Relaxed crystal structures

KPt2Se3 (R-3m), relaxed in r2SCAN:
{"group": "R-3m", "cell": {"a": 7.423, "c": 19.417}, "sites": [["K", "6c", 0, 0, 0.2007], ["Pt", "3a", 0, 0, 0], ["Pt", "9e", 0.5, 0, 0], ["Se", "18h", 0.1626, 0.8374, 0.6024]]}

Pt2SeS (P-4m2), relaxed in r2SCAN:
{"group": "P-4m2", "cell": {"a": 3.58, "c": 6.277}, "sites": [["Pt", "2g", 0, 0.5, 0.24], ["S", "1a", 0, 0, 0], ["Se", "1d", 0, 0, 0.5]]}

NaPt2Se3 (R-3m), relaxed in r2SCAN:
{"group": "R-3m", "cell": {"a": 7.4, "c": 17.559}, "sites": [["Na", "6c", 0, 0, 0.2056], ["Pt", "3a", 0, 0, 0], ["Pt", "9e", 0.5, 0, 0], ["Se", "18h", 0.1631, 0.8369, 0.5951]]}

LiPt2Se3 (R-3m), relaxed in r2SCAN:
{"group": "R-3m", "cell": {"a": 7.375, "c": 16.979}, "sites": [["Li", "6c", 0, 0, 0.2278], ["Pt", "3a", 0, 0, 0], ["Pt", "9e", 0.5, 0, 0], ["Se", "18h", 0.1639, 0.8361, 0.592]]}

NaPt2Se3 (P-3m1), relaxed in r2SCAN:
{"group": "P-3m1", "cell": {"a": 7.435, "c": 5.757}, "sites": [["Na", "2d", "1/3", "2/3", 0.6287], ["Pt", "1a", 0, 0, 0], ["Pt", "3e", 0.5, 0, 0], ["Se", "6i", 0.1711, 0.8289, 0.2158]]}

KPt2Te3 (R-3m), relaxed in r2SCAN:
{"group": "R-3m", "cell": {"a": 7.981, "c": 19.888}, "sites": [["K", "6c", 0, 0, 0.2102], ["Pt", "3a", 0, 0, 0], ["Pt", "9e", 0.5, 0, 0], ["Te", "18h", 0.1623, 0.8377, 0.6008]]}

Pt2InSe3 (R-3m), relaxed in r2SCAN:
{"group": "R-3m", "cell": {"a": 7.43, "c": 18.032}, "sites": [["In", "6c", 0, 0, 0.2275], ["Pt", "3a", 0, 0, 0], ["Pt", "9e", 0.5, 0, 0], ["Se", "18h", 0.1645, 0.8355, 0.5958]]}
